Relaxed crystal structures

CaIn2O4 (Pnma), relaxed in HSE06:
{"group": "Pnma", "cell": {"a": 9.668, "b": 3.215, "c": 11.306}, "sites": [["Ca", "4c", 0.7554, 0.25, 0.6519], ["In", "4c", 0.4162, 0.25, 0.1057], ["In", "4c", 0.4315, 0.25, 0.6135], ["O", "4c", 0.2059, 0.25, 0.1762], ["O", "4c", 0.1248, 0.25, 0.4732], ["O", "4c", 0.5275, 0.25, 0.7826], ["O", "4c", 0.4128, 0.25, 0.4259]]}

CaY2O4 (Pnma), relaxed in HSE06:
{"group": "Pnma", "cell": {"a": 9.825, "b": 3.359, "c": 11.724}, "sites": [["Ca", "4c", 0.7569, 0.25, 0.6458], ["Y", "4c", 0.4257, 0.25, 0.1129], ["Y", "4c", 0.4184, 0.25, 0.6128], ["O", "4c", 0.2163, 0.25, 0.1844], ["O", "4c", 0.1342, 0.25, 0.4816], ["O", "4c", 0.4976, 0.25, 0.7893], ["O", "4c", 0.4238, 0.25, 0.4183]]}

CaIn2O4 (Pnma), relaxed in HSEsol:
{"group": "Pnma", "cell": {"a": 9.562, "b": 3.19, "c": 11.214}, "sites": [["Ca", "4c", 0.7553, 0.25, 0.6524], ["In", "4c", 0.4162, 0.25, 0.1057], ["In", "4c", 0.431, 0.25, 0.6134], ["O", "4c", 0.206, 0.25, 0.1769], ["O", "4c", 0.1255, 0.25, 0.4735], ["O", "4c", 0.5267, 0.25, 0.7827], ["O", "4c", 0.4126, 0.25, 0.4255]]}
